Relaxed structures from a DFT study of O2 on S's site in free-standing monolayer 1T-PtS2

They can include metastable forms and reference structures, such as a clean host or a free molecule. Learned potentials proposed many of the starting structures, and made any amorphous part.

A slab (O2Pt25S49, charge +2), relaxed in r2SCAN+rVV10:
76
Lattice="17.6178 0 0 -8.8089 15.2574 0 0 0 18" pbc="T T F"
O 0.798 3.591 7.353
S -0.497 4.384 7.632
S 1.914 0.888 7.82
S 15.816 1.015 7.843
S 3.651 4.018 7.991
S 1.753 7.128 7.974
S 3.52 10.184 8.038
S 5.28 13.232 8.02
S 8.832 13.26 8.05
S 5.354 0.995 8.104
S 12.29 1.041 8.069
S 7.071 4.046 8.142
S 14.033 4.057 8.095
S 5.303 7.118 8.061
S 12.312 7.131 8.141
S -1.847 7.183 8.062
S -3.522 10.185 8.139
S -0.018 10.176 8.102
S 7.054 10.183 8.076
S 10.584 10.181 8.115
S -5.238 13.199 8.081
S 1.758 13.231 8.097
S 8.82 1.011 8.154
S 10.563 4.066 8.16
S 8.817 7.12 8.153
S -1.749 13.224 8.17
Pt 1.864 2.947 8.989
Pt 0.033 0.092 9.071
Pt -1.729 3.041 9.113
Pt 14.103 0.023 9.222
Pt -0.052 6.09 9.171
Pt 3.507 6.061 9.215
Pt 14.077 6.092 9.344
Pt 1.776 9.139 9.289
Pt 5.274 9.162 9.307
Pt -7.044 12.238 9.309
Pt 3.544 12.208 9.293
Pt 7.064 12.246 9.267
Pt -5.25 15.24 9.281
Pt 5.299 3.026 9.35
Pt 8.817 3.036 9.413
Pt 12.327 3.045 9.374
Pt 7.039 6.102 9.355
Pt 10.566 6.103 9.395
Pt -5.287 9.171 9.39
Pt -1.771 9.158 9.37
Pt 8.807 9.176 9.35
Pt -3.517 12.206 9.382
Pt 0.02 12.196 9.36
Pt -1.739 15.252 9.402
Pt 1.781 15.253 9.367
O 0.07 2.101 9.742
S 1.689 4.933 10.291
S 7.12 14.356 10.424
S 3.413 2.039 10.494
S 14.183 2.009 10.494
S -1.721 5.011 10.475
S 0.036 8.09 10.52
S 3.517 8.075 10.503
S 5.311 11.211 10.531
S -7.099 14.339 10.463
S 7.042 2.027 10.647
S 10.595 2.014 10.645
S 5.236 5.087 10.556
S 8.792 5.09 10.635
S 12.347 5.076 10.638
S -3.526 8.116 10.607
S 7.026 8.157 10.568
S 10.555 8.155 10.624
S -5.31 11.219 10.61
S -1.741 11.183 10.636
S 1.81 11.16 10.566
S 8.803 11.242 10.558
S -3.534 14.25 10.632
S 0.038 14.219 10.636
S 3.586 14.238 10.551

A slab (O2Pt25S49, charge +2), relaxed in r2SCAN+rVV10:
76
Lattice="17.6178 0 0 -8.8089 15.2574 0 0 0 18" pbc="T T F"
S 1.774 0.981 7.015
S 15.817 1.012 7.042
S -0.012 4.102 7.024
S 5.314 1.008 7.142
S 8.811 1.021 7.206
S 12.317 1.021 7.188
S 3.485 4.033 7.185
S 7.057 4.072 7.21
S 10.576 4.074 7.23
S 14.122 4.06 7.208
S -1.79 7.137 7.157
S 1.764 7.116 7.169
S 5.279 7.105 7.226
S 8.81 7.123 7.248
S 12.329 7.115 7.22
S -3.528 10.162 7.198
S -0.008 10.17 7.19
S 3.522 10.168 7.201
S 7.046 10.174 7.221
S 10.555 10.17 7.222
S -5.295 13.194 7.169
S -1.763 13.229 7.184
S 1.759 13.22 7.197
S 5.281 13.201 7.162
S 8.794 13.264 7.19
Pt -0.018 0.072 8.291
Pt -1.703 3.034 8.301
Pt 1.68 2.994 8.3
Pt 3.517 0.011 8.357
Pt 7.05 0.003 8.438
Pt 5.272 3.03 8.441
Pt -3.515 6.098 8.439
Pt -0.029 6.088 8.35
Pt 3.498 6.073 8.436
Pt -1.768 9.148 8.438
Pt 1.753 9.143 8.427
Pt -7.058 12.232 8.418
Pt -3.546 12.213 8.414
Pt -0.006 12.206 8.44
Pt 3.527 12.207 8.434
Pt 7.049 12.226 8.433
Pt 1.767 15.254 8.445
Pt 5.292 15.252 8.369
Pt 12.355 3.049 8.452
Pt 8.805 3.057 8.464
Pt 7.051 6.092 8.463
Pt 10.576 6.109 8.48
Pt 5.28 9.155 8.458
Pt 8.798 9.162 8.479
Pt 12.33 9.156 8.459
O -0.001 2.038 9.132
S 3.438 2.077 9.527
S 14.19 2.024 9.606
S -1.731 5.025 9.624
S 1.683 5.006 9.609
S -7.089 14.333 9.609
S 7.085 14.316 9.611
S 7.032 2.031 9.695
S 10.58 2.035 9.678
S 5.265 5.063 9.692
S 8.814 5.085 9.724
S 12.356 5.083 9.701
S -3.522 8.129 9.693
S -0.008 8.101 9.66
S 3.506 8.112 9.662
S 7.033 8.134 9.717
S 10.573 8.149 9.719
S -5.304 11.21 9.677
S -1.786 11.2 9.664
S 1.757 11.181 9.678
S 5.293 11.203 9.687
S 8.813 11.234 9.691
S -0.005 14.239 9.683
S -3.552 14.266 9.665
S 3.55 14.251 9.672
O 3.378 2.061 10.985

A slab (O2Pt25S49, charge +2, net moment 2 μB), relaxed in r2SCAN+rVV10:
76
Lattice="17.6178 0 0 -8.8089 15.2574 0 0 0 18" pbc="T T F"
S 1.781 0.995 7.015
S 15.821 1.001 7.033
S -0.023 4.113 7.029
S 5.309 1.018 7.13
S -5.286 13.197 7.139
S 8.815 1.022 7.178
S 12.317 1.021 7.155
S 3.474 4.04 7.198
S 14.124 4.048 7.191
S 7.056 4.077 7.208
S 10.577 4.071 7.201
S -1.776 7.132 7.162
S 1.772 7.121 7.167
S 5.269 7.104 7.22
S 8.803 7.122 7.234
S 12.331 7.119 7.197
S -3.523 10.167 7.178
S -0.001 10.166 7.186
S 3.521 10.166 7.189
S 7.042 10.173 7.208
S 10.558 10.175 7.196
S -1.759 13.23 7.181
S 1.764 13.22 7.183
S 5.277 13.209 7.163
S 8.803 13.271 7.187
Pt -0.008 0.06 8.293
Pt -1.721 3.023 8.303
Pt 1.677 3.012 8.311
Pt 3.522 0.008 8.35
Pt 7.051 0.009 8.413
Pt 10.576 0.001 8.42
Pt 14.094 0.003 8.36
Pt 5.267 3.032 8.439
Pt 8.819 3.049 8.446
Pt 12.35 3.045 8.421
Pt -3.515 6.088 8.417
Pt -0.014 6.094 8.363
Pt 3.498 6.076 8.441
Pt 1.761 9.146 8.431
Pt -5.286 9.161 8.441
Pt -1.765 9.151 8.428
Pt -7.046 12.233 8.397
Pt -3.538 12.212 8.397
Pt 0 12.206 8.419
Pt 3.525 12.202 8.423
Pt 7.051 12.232 8.414
Pt 7.042 6.098 8.462
Pt 10.577 6.099 8.452
Pt 5.273 9.152 8.454
Pt 8.806 9.162 8.459
O -0.013 2.034 9.096
S 3.43 2.06 9.525
S 14.168 2.024 9.603
S -1.729 5.024 9.616
S 1.688 5.015 9.625
S -7.075 14.32 9.606
S -3.549 14.263 9.648
S 7.078 14.317 9.606
S 7.037 2.033 9.67
S 10.588 2.033 9.67
S 5.266 5.063 9.7
S 8.816 5.08 9.704
S 12.354 5.072 9.682
S -3.525 8.123 9.663
S -0.007 8.108 9.655
S 3.509 8.112 9.678
S 7.04 8.139 9.699
S 10.577 8.14 9.695
S -5.298 11.209 9.662
S -1.781 11.202 9.661
S 1.758 11.185 9.675
S 5.297 11.203 9.671
S 8.822 11.231 9.672
S -0.002 14.245 9.666
S 3.543 14.251 9.654
O 3.383 2.025 10.985

A slab (O2Pt25S49), relaxed in r2SCAN+rVV10:
76
Lattice="17.6178 0 0 -8.8089 15.2574 0 0 0 18" pbc="T T F"
S 1.771 1.003 7.038
S -0.036 4.112 7.036
S 5.299 1.023 7.147
S 15.828 1.007 7.055
S -5.292 13.168 7.139
S 8.808 1.024 7.193
S 12.319 1.025 7.169
S 14.12 4.05 7.208
S 3.48 4.058 7.195
S 7.068 4.09 7.197
S 10.578 4.07 7.218
S -1.779 7.128 7.164
S 1.768 7.128 7.168
S 5.277 7.116 7.221
S 8.805 7.124 7.234
S 12.331 7.114 7.215
S -3.531 10.164 7.192
S -0.003 10.172 7.187
S 3.524 10.17 7.197
S 7.045 10.179 7.223
S 10.559 10.174 7.217
S -1.765 13.222 7.182
S 1.759 13.224 7.185
S 5.282 13.212 7.168
S 8.802 13.263 7.209
Pt -0.005 0.072 8.307
Pt -1.71 3.019 8.308
Pt 1.682 3.02 8.306
Pt 7.04 0.002 8.423
Pt 10.571 0.003 8.429
Pt 14.1 0.007 8.376
Pt 12.354 3.046 8.438
Pt 5.263 3.051 8.427
Pt 8.81 3.052 8.449
Pt -3.512 6.086 8.433
Pt -0.009 6.096 8.372
Pt 3.5 6.086 8.437
Pt -1.766 9.15 8.429
Pt 1.757 9.151 8.43
Pt 12.329 9.154 8.449
Pt -7.06 12.226 8.431
Pt -3.531 12.203 8.422
Pt -0.004 12.207 8.43
Pt 3.523 12.21 8.43
Pt 7.05 12.232 8.438
Pt -5.299 15.254 8.36
Pt 7.04 6.103 8.467
Pt 10.574 6.101 8.467
Pt 5.279 9.156 8.456
Pt 8.804 9.163 8.471
O -0.004 2.042 9.17
S 3.444 2.02 9.497
S 14.175 2.024 9.623
S -1.719 5.022 9.619
S 1.699 5.018 9.618
S -3.556 14.25 9.648
S -7.078 14.314 9.612
S 7.079 14.32 9.62
S 7.028 2.037 9.672
S 10.581 2.031 9.683
S 5.261 5.069 9.691
S 8.807 5.082 9.707
S 12.352 5.074 9.695
S -3.518 8.126 9.679
S -0.004 8.112 9.661
S 3.507 8.123 9.683
S 7.036 8.14 9.713
S 10.572 8.141 9.708
S -5.295 11.202 9.676
S -1.767 11.191 9.676
S 1.758 11.19 9.677
S 5.286 11.206 9.683
S 8.804 11.219 9.699
S -0.007 14.243 9.674
S 3.541 14.254 9.66
O 3.403 1.998 10.964

A slab (O2Pt25S49), relaxed in r2SCAN+rVV10:
76
Lattice="17.6178 0 0 -8.8089 15.2574 0 0 0 18" pbc="T T F"
S 0.029 4.078 7.447
S 12.331 1.021 7.522
S 15.857 0.993 7.472
S 14.11 4.059 7.527
S -1.794 7.13 7.475
S -3.555 10.168 7.524
S 0.01 10.165 7.531
S -1.754 13.223 7.546
S 5.318 1.019 7.632
S 8.814 1.021 7.566
S 7.014 4.092 7.632
S 10.56 4.086 7.564
S 1.797 7.109 7.582
S 8.765 7.13 7.644
S 12.296 7.131 7.555
S 3.538 10.16 7.597
S 7.041 10.183 7.646
S 10.532 10.203 7.62
S -5.321 13.216 7.559
S 1.778 13.216 7.552
S 5.299 13.209 7.571
S 1.819 1.075 7.657
S 5.255 7.086 7.685
S 8.817 13.299 7.669
S 3.437 3.978 7.823
Pt -1.738 3.034 8.676
Pt -0.033 6.117 8.731
Pt 10.588 0 8.791
Pt 14.102 0.011 8.764
Pt -0.006 0.091 8.797
Pt 8.819 3.054 8.822
Pt 12.347 3.056 8.773
Pt 10.561 6.108 8.833
Pt 14.086 6.098 8.753
Pt 1.757 9.149 8.812
Pt -1.775 9.152 8.753
Pt 12.318 9.161 8.808
Pt -3.525 12.193 8.78
Pt 0.009 12.195 8.786
Pt 3.531 12.207 8.818
Pt -1.726 15.237 8.832
Pt 1.557 3.079 8.889
Pt 3.483 6.075 8.929
Pt 7.026 6.096 8.915
Pt 5.275 9.153 8.881
Pt 8.796 9.168 8.886
Pt -7.058 12.241 8.868
Pt 7.052 12.238 8.862
Pt -5.235 15.249 8.882
Pt 5.293 3.001 8.962
O -0.129 2.077 9.659
S 10.602 2.035 10.034
S 14.15 2.05 9.979
S -1.759 5.05 9.958
S 12.351 5.081 10.03
S -3.522 8.127 10.006
S -0.038 8.126 10.008
S -1.761 11.171 10.014
S 1.754 11.187 10.049
S 0.038 14.216 10.05
S 3.542 14.258 10.037
S 7.05 14.323 10.05
S 7.13 2.003 10.107
S 1.606 5.129 10.106
S 8.826 5.07 10.101
S 3.491 8.149 10.109
S 7.037 8.146 10.146
S 10.58 8.139 10.09
S -5.272 11.193 10.057
S 5.282 11.21 10.091
S 8.805 11.219 10.127
S -3.471 14.172 10.073
S -7.065 14.311 10.1
S 5.265 5.065 10.189
S 3.927 1.733 10.367
O 2.553 2.432 10.553

A slab (O2Pt25S49), relaxed in r2SCAN+rVV10:
76
Lattice="17.6178 0 0 -8.8089 15.2574 0 0 0 18" pbc="T T F"
O 0.82 3.605 7.342
S -0.498 4.371 7.639
S 1.881 0.891 7.851
S 15.824 1.019 7.866
S 3.637 4.017 8.002
S 1.758 7.128 7.966
S -1.851 7.2 8.048
S 5.289 13.21 8.025
S 5.341 0.999 8.114
S 12.302 1.038 8.081
S 14.027 4.071 8.097
S 5.313 7.11 8.083
S -3.535 10.185 8.147
S -0.022 10.183 8.092
S 3.533 10.168 8.052
S 7.059 10.175 8.105
S 10.571 10.178 8.142
S -5.253 13.196 8.101
S -1.756 13.224 8.146
S 1.756 13.228 8.095
S 8.823 13.246 8.074
S 8.813 1.019 8.159
S 7.071 4.048 8.16
S 10.564 4.066 8.178
S 8.813 7.115 8.161
S 12.297 7.134 8.151
Pt 1.833 2.941 9.002
Pt 0.02 0.086 9.106
Pt -1.731 3.061 9.098
Pt 14.114 0.011 9.229
Pt -0.055 6.1 9.152
Pt 3.507 6.062 9.23
Pt 14.073 6.106 9.338
Pt 1.763 9.137 9.277
Pt 5.283 9.149 9.32
Pt -7.053 12.235 9.341
Pt 3.537 12.203 9.302
Pt 7.06 12.237 9.303
Pt -5.267 15.244 9.294
Pt 5.292 3.03 9.361
Pt 8.816 3.041 9.421
Pt 12.347 3.041 9.38
Pt 7.04 6.096 9.379
Pt 10.563 6.103 9.415
Pt -1.766 9.164 9.364
Pt 8.803 9.166 9.379
Pt 12.323 9.167 9.394
Pt -3.518 12.209 9.39
Pt 0.013 12.2 9.362
Pt -1.746 15.248 9.4
Pt 1.778 15.251 9.364
O 0.058 2.103 9.845
S 1.674 4.942 10.285
S 7.107 14.35 10.448
S 3.4 2.044 10.495
S 14.2 1.998 10.517
S -1.725 5.03 10.454
S 0.032 8.101 10.542
S 3.499 8.086 10.506
S 5.297 11.201 10.546
S 3.585 14.24 10.546
S -7.102 14.34 10.486
S 10.598 2.01 10.643
S 5.23 5.084 10.568
S 12.352 5.077 10.636
S -3.519 8.129 10.615
S 7.025 8.145 10.603
S 10.558 8.152 10.644
S -5.303 11.216 10.623
S -1.74 11.188 10.632
S 1.792 11.158 10.559
S 8.797 11.232 10.588
S 0.031 14.222 10.631
S -3.535 14.254 10.631
S 7.038 2.021 10.657
S 8.795 5.086 10.658

A slab (O2Pt25S49, charge +1, net moment 1 μB), relaxed in r2SCAN+rVV10:
76
Lattice="17.6178 0 0 -8.8089 15.2574 0 0 0 18" pbc="T T F"
O 0.808 3.591 7.36
S -0.497 4.379 7.641
S 1.9 0.888 7.844
S 15.812 1.015 7.864
S 3.638 4.017 7.992
S 1.753 7.129 7.969
S 3.525 10.176 8.048
S 5.282 13.221 8.027
S 5.345 0.993 8.107
S 12.298 1.032 8.076
S 7.069 4.045 8.134
S 14.035 4.06 8.09
S 5.306 7.116 8.061
S 8.814 7.12 8.135
S 12.308 7.134 8.13
S -1.844 7.195 8.051
S -3.525 10.186 8.14
S -0.02 10.182 8.098
S 7.055 10.183 8.084
S 10.578 10.183 8.119
S -5.243 13.2 8.095
S 1.755 13.227 8.099
S 8.826 13.259 8.065
S 8.816 1.01 8.15
S 10.564 4.062 8.151
S -1.752 13.222 8.152
Pt 1.855 2.948 9.006
Pt 0.024 0.086 9.101
Pt -1.737 3.055 9.117
Pt 14.105 0.013 9.236
Pt -0.053 6.099 9.163
Pt 3.51 6.065 9.217
Pt 5.298 3.03 9.346
Pt 7.041 6.099 9.349
Pt 14.074 6.102 9.33
Pt 1.766 9.139 9.282
Pt 5.282 9.154 9.307
Pt -7.048 12.235 9.324
Pt 3.537 12.204 9.303
Pt 7.06 12.238 9.288
Pt -5.256 15.241 9.295
Pt 8.815 3.04 9.4
Pt 12.334 3.043 9.366
Pt 10.564 6.104 9.384
Pt -5.291 9.167 9.379
Pt -1.765 9.162 9.365
Pt 8.805 9.17 9.35
Pt -3.515 12.207 9.388
Pt 0.015 12.198 9.366
Pt -1.742 15.247 9.398
Pt 1.776 15.25 9.364
O 0.06 2.106 9.766
S 1.685 4.946 10.295
S 7.112 14.347 10.444
S 3.417 2.044 10.5
S 14.183 2.007 10.511
S -1.728 5.029 10.467
S 0.034 8.094 10.539
S 3.51 8.081 10.497
S 5.305 11.201 10.537
S -7.099 14.335 10.481
S 7.042 2.029 10.64
S 10.593 2.018 10.632
S 5.239 5.087 10.551
S 8.795 5.091 10.629
S 12.344 5.079 10.621
S -3.526 8.121 10.603
S 7.03 8.146 10.576
S 10.555 8.15 10.617
S -5.308 11.212 10.609
S -1.742 11.184 10.635
S 1.798 11.157 10.565
S 8.8 11.23 10.568
S 0.032 14.223 10.634
S 3.581 14.239 10.553
S -3.532 14.251 10.633

A slab (O2Pt25S49, charge +1, net moment 1 μB), relaxed in r2SCAN+rVV10:
76
Lattice="17.6178 0 0 -8.8089 15.2574 0 0 0 18" pbc="T T F"
S 1.77 0.991 7.019
S 15.824 1.006 7.038
S -0.015 4.104 7.031
S 5.306 1.016 7.137
S 8.808 1.022 7.186
S 12.318 1.023 7.161
S 3.481 4.04 7.191
S 7.055 4.078 7.201
S 10.575 4.073 7.208
S 14.123 4.054 7.193
S -1.78 7.133 7.155
S 1.771 7.119 7.163
S 5.272 7.107 7.22
S 8.803 7.124 7.231
S 12.329 7.116 7.204
S -3.528 10.165 7.185
S -0.003 10.169 7.181
S 3.523 10.166 7.193
S 7.043 10.174 7.216
S 10.555 10.173 7.208
S -5.294 13.189 7.15
S -1.763 13.228 7.17
S 1.76 13.22 7.181
S 5.279 13.206 7.159
S 8.797 13.263 7.189
Pt -0.013 0.069 8.291
Pt -1.71 3.025 8.294
Pt 1.677 3 8.306
Pt 3.513 0.008 8.353
Pt 7.047 0.003 8.42
Pt 10.573 0.001 8.422
Pt 14.099 0.003 8.362
Pt 5.27 3.038 8.436
Pt 12.354 3.048 8.426
Pt 8.811 3.053 8.443
Pt -3.514 6.091 8.422
Pt -0.016 6.09 8.357
Pt 3.498 6.076 8.438
Pt 1.755 9.146 8.424
Pt -1.766 9.151 8.424
Pt 12.329 9.156 8.441
Pt -7.057 12.231 8.413
Pt -3.54 12.211 8.404
Pt -0.005 12.206 8.423
Pt 3.523 12.206 8.425
Pt 7.048 12.229 8.427
Pt 7.043 6.097 8.46
Pt 10.574 6.104 8.459
Pt 5.278 9.153 8.452
Pt 8.801 9.162 8.467
O -0.005 2.036 9.147
S 3.445 2.061 9.519
S 14.179 2.027 9.601
S -1.727 5.023 9.61
S 1.689 5.01 9.616
S -7.084 14.325 9.606
S -3.552 14.261 9.65
S 7.079 14.32 9.606
S 7.037 2.032 9.677
S 10.584 2.034 9.668
S 5.267 5.066 9.693
S 8.813 5.082 9.703
S 12.353 5.077 9.683
S -3.521 8.127 9.673
S -0.008 8.105 9.652
S 3.506 8.116 9.67
S 7.037 8.136 9.708
S 10.575 8.143 9.701
S -5.298 11.207 9.667
S -1.78 11.199 9.659
S 1.755 11.185 9.67
S 5.289 11.203 9.677
S 8.813 11.228 9.682
S -0.005 14.242 9.666
S 3.544 14.254 9.652
O 3.397 2.027 10.981

A slab (O2Pt25S49, charge +1, net moment 1 μB), relaxed in HSE06:
76
Lattice="17.6268 0 0 -8.8134 15.2653 0 0 0 18" pbc="T T F"
O 0.798 3.606 7.376
S -0.5 4.389 7.657
S 1.898 0.887 7.868
S 15.805 1.007 7.902
S 3.631 4.018 8.003
S 1.749 7.14 7.988
S 5.342 0.989 8.129
S 12.298 1.023 8.101
S 7.069 4.044 8.147
S 14.049 4.059 8.101
S 5.308 7.121 8.073
S 8.816 7.121 8.138
S 12.312 7.137 8.142
S -1.842 7.201 8.068
S -0.024 10.191 8.128
S 3.522 10.182 8.073
S 7.056 10.189 8.098
S 10.582 10.189 8.134
S -5.247 13.206 8.118
S 1.748 13.231 8.133
S 5.275 13.224 8.051
S 8.827 13.269 8.079
S 8.815 1.006 8.175
S 10.567 4.061 8.163
S -3.528 10.192 8.163
S -1.756 13.226 8.18
Pt 1.852 2.958 8.995
Pt 0.019 0.079 9.108
Pt -1.747 3.056 9.121
Pt 14.101 0.004 9.248
Pt -0.055 6.111 9.163
Pt 3.514 6.074 9.21
Pt 5.298 3.033 9.34
Pt 7.044 6.102 9.339
Pt 14.077 6.108 9.321
Pt 1.762 9.144 9.285
Pt 5.285 9.157 9.3
Pt 8.807 9.17 9.342
Pt -7.056 12.236 9.321
Pt 3.533 12.207 9.313
Pt 7.06 12.239 9.285
Pt -5.263 15.247 9.299
Pt 8.815 3.043 9.395
Pt 12.336 3.044 9.358
Pt 10.565 6.106 9.374
Pt -1.769 9.167 9.369
Pt 12.328 9.169 9.373
Pt -3.52 12.211 9.395
Pt 0.008 12.204 9.381
Pt -1.749 15.254 9.404
Pt 1.769 15.256 9.372
O 0.045 2.107 9.727
S 1.693 4.955 10.269
S -1.737 5.034 10.438
S 7.112 14.343 10.426
S 14.18 2.013 10.493
S 3.417 2.052 10.475
S 5.242 5.092 10.52
S 0.031 8.097 10.528
S 3.513 8.085 10.472
S 7.034 8.146 10.547
S 5.31 11.202 10.515
S 8.801 11.228 10.541
S 3.576 14.245 10.544
S -7.11 14.335 10.46
S 7.039 2.035 10.617
S 10.595 2.026 10.607
S 8.796 5.095 10.599
S 12.345 5.083 10.588
S -3.534 8.12 10.578
S 10.556 8.151 10.587
S -5.321 11.213 10.587
S -1.751 11.186 10.623
S 1.794 11.159 10.554
S 0.024 14.233 10.624
S -3.54 14.258 10.618

A slab (O2Pt25S49, charge +1, net moment 1 μB), relaxed in HSE06:
76
Lattice="17.6268 0 0 -8.8134 15.2653 0 0 0 18" pbc="T T F"
S 1.778 1.004 7.028
S 15.837 1.001 7.034
S -0.006 4.102 7.03
S 5.31 1.02 7.133
S 12.327 1.02 7.147
S -1.775 7.136 7.138
S -5.294 13.216 7.146
S 8.818 1.02 7.174
S 3.474 4.038 7.211
S 7.041 4.067 7.213
S 10.577 4.073 7.193
S 14.132 4.052 7.175
S 1.781 7.122 7.165
S 5.27 7.106 7.226
S 8.798 7.127 7.223
S 12.333 7.121 7.185
S -3.532 10.175 7.164
S 0.004 10.175 7.17
S 3.529 10.168 7.195
S 7.044 10.181 7.215
S 10.559 10.185 7.196
S -1.758 13.236 7.157
S 1.766 13.225 7.175
S 5.286 13.212 7.16
S 8.805 13.28 7.19
Pt 3.522 0.009 8.331
Pt 14.107 0.005 8.337
Pt -0.009 0.076 8.277
Pt -1.715 3.022 8.266
Pt 1.658 3.012 8.307
Pt -0.013 6.097 8.332
Pt 7.055 0.003 8.387
Pt 10.583 0 8.391
Pt 5.273 3.033 8.43
Pt 12.361 3.049 8.387
Pt 8.822 3.052 8.412
Pt -3.516 6.092 8.381
Pt 3.499 6.079 8.43
Pt 7.043 6.096 8.443
Pt 10.579 6.106 8.423
Pt -1.767 9.157 8.385
Pt 1.759 9.151 8.402
Pt 5.282 9.155 8.433
Pt 8.808 9.168 8.438
Pt 12.335 9.161 8.401
Pt -7.055 12.241 8.385
Pt -3.536 12.217 8.368
Pt -0.001 12.212 8.392
Pt 3.528 12.212 8.403
Pt 7.055 12.237 8.405
O -0.018 2.043 9.115
S 3.422 2.092 9.519
S 7.049 2.029 9.632
S 10.594 2.036 9.615
S 14.179 2.033 9.55
S -1.732 5.028 9.552
S 1.68 5.027 9.587
S 12.36 5.079 9.623
S -3.525 8.13 9.608
S -0.016 8.113 9.599
S 3.508 8.122 9.639
S 10.586 8.145 9.645
S -5.294 11.21 9.613
S -1.784 11.203 9.603
S 1.754 11.193 9.624
S 5.297 11.209 9.633
S 8.829 11.232 9.633
S -0.003 14.25 9.616
S -7.08 14.334 9.565
S -3.549 14.268 9.6
S 3.546 14.263 9.606
S 7.083 14.328 9.564
S 5.271 5.066 9.668
S 8.823 5.081 9.654
S 7.049 8.136 9.661
O 3.391 2.027 10.972

A slab (O2Pt25S49), relaxed in HSE06:
76
Lattice="17.6268 0 0 -8.8134 15.2653 0 0 0 18" pbc="T T F"
S 12.337 1.019 7.538
S 15.865 0.991 7.488
S 0.033 4.078 7.464
S 14.122 4.057 7.543
S -1.794 7.133 7.492
S -3.556 10.173 7.543
S 8.818 1.019 7.583
S 7.018 4.093 7.65
S 10.567 4.087 7.58
S 1.799 7.111 7.599
S 12.304 7.132 7.572
S 0.01 10.169 7.55
S 3.54 10.163 7.615
S 10.538 10.207 7.639
S -5.323 13.22 7.579
S -1.755 13.229 7.566
S 1.779 13.221 7.57
S 5.301 13.213 7.587
S 5.318 1.018 7.651
S 1.822 1.073 7.674
S 5.257 7.088 7.704
S 8.771 7.132 7.662
S 7.045 10.186 7.664
S 8.821 13.309 7.688
S 3.437 3.978 7.84
Pt -1.735 3.032 8.676
Pt -0.032 6.117 8.727
Pt 14.095 6.099 8.749
Pt 14.109 0.009 8.759
Pt -0.006 0.091 8.798
Pt 8.825 3.054 8.818
Pt 12.355 3.055 8.767
Pt 10.568 6.109 8.829
Pt -1.776 9.155 8.75
Pt 1.758 9.152 8.81
Pt 12.325 9.164 8.805
Pt -3.526 12.198 8.779
Pt 0.009 12.201 8.784
Pt 3.532 12.211 8.815
Pt -1.727 15.244 8.83
Pt 1.779 15.263 8.787
Pt 1.559 3.076 8.896
Pt 3.485 6.077 8.927
Pt 7.031 6.098 8.912
Pt 5.278 9.156 8.878
Pt 8.801 9.171 8.885
Pt -7.061 12.246 8.866
Pt 7.056 12.243 8.859
Pt -5.237 15.253 8.88
Pt 5.298 3.001 8.958
O -0.125 2.078 9.63
S -1.76 5.051 9.934
S 10.608 2.035 10.008
S 14.156 2.049 9.953
S 12.359 5.081 10.005
S -3.523 8.128 9.982
S -0.037 8.127 9.984
S -5.275 11.197 10.034
S -1.761 11.175 9.992
S 1.756 11.192 10.026
S 0.039 14.223 10.026
S 3.544 14.264 10.012
S 7.051 14.327 10.026
S 7.131 2.004 10.083
S 1.607 5.129 10.082
S 8.832 5.071 10.077
S 7.041 8.149 10.123
S 10.587 8.141 10.067
S 3.493 8.152 10.085
S 5.285 11.214 10.067
S 8.809 11.222 10.104
S -3.475 14.181 10.052
S -7.068 14.315 10.077
S 5.27 5.067 10.165
S 3.933 1.732 10.35
O 2.568 2.432 10.536

A slab (O2Pt25S49, charge +2), relaxed in HSE06:
76
Lattice="17.6268 0 0 -8.8134 15.2653 0 0 0 18" pbc="T T F"
S 1.771 0.992 7.007
S 15.831 1.002 7.029
S 0 4.09 7.023
S 5.314 1.018 7.125
S -1.776 7.14 7.148
S 8.825 1.024 7.183
S 12.327 1.017 7.164
S 3.469 4.015 7.212
S 7.039 4.061 7.229
S 10.579 4.079 7.203
S 14.135 4.057 7.18
S 1.784 7.11 7.163
S 5.269 7.094 7.237
S 8.797 7.124 7.235
S 12.333 7.123 7.194
S -3.53 10.175 7.175
S 0.002 10.176 7.176
S 3.53 10.168 7.192
S 7.046 10.176 7.219
S 10.558 10.183 7.206
S -5.292 13.224 7.156
S -1.758 13.245 7.159
S 1.767 13.223 7.18
S 5.285 13.207 7.161
S 8.804 13.278 7.184
Pt 3.518 0.019 8.314
Pt 14.109 -0.001 8.34
Pt -0.017 0.076 8.271
Pt -1.712 3.024 8.269
Pt 1.655 2.987 8.308
Pt -0.017 6.084 8.322
Pt 7.06 0.012 8.392
Pt 8.828 3.055 8.424
Pt 12.362 3.05 8.396
Pt -3.516 6.099 8.388
Pt 3.497 6.066 8.44
Pt 10.58 6.112 8.435
Pt 1.759 9.147 8.396
Pt -1.766 9.159 8.396
Pt 5.284 9.153 8.434
Pt 8.808 9.166 8.447
Pt 12.335 9.162 8.414
Pt -7.049 12.247 8.383
Pt -3.541 12.228 8.371
Pt -0.003 12.213 8.396
Pt 3.528 12.208 8.406
Pt 7.056 12.233 8.406
Pt 1.772 15.261 8.402
Pt 5.266 3.02 8.45
Pt 7.045 6.091 8.453
O -0.018 2.034 9.11
S 14.186 2.032 9.546
S 3.42 2.13 9.548
S 7.053 2.03 9.64
S 10.597 2.037 9.623
S -1.735 5.027 9.559
S 1.671 5.009 9.587
S 12.363 5.085 9.63
S -3.525 8.133 9.621
S -0.013 8.101 9.596
S 3.506 8.117 9.623
S -5.294 11.22 9.617
S -1.789 11.212 9.604
S 1.752 11.186 9.623
S 5.298 11.204 9.635
S 8.834 11.238 9.633
S -0.005 14.249 9.618
S -7.082 14.35 9.561
S -3.554 14.288 9.603
S 3.551 14.258 9.614
S 7.089 14.325 9.56
S 5.271 5.062 9.681
S 8.826 5.083 9.668
S 7.048 8.135 9.671
S 10.585 8.149 9.659
O 3.376 2.107 10.993
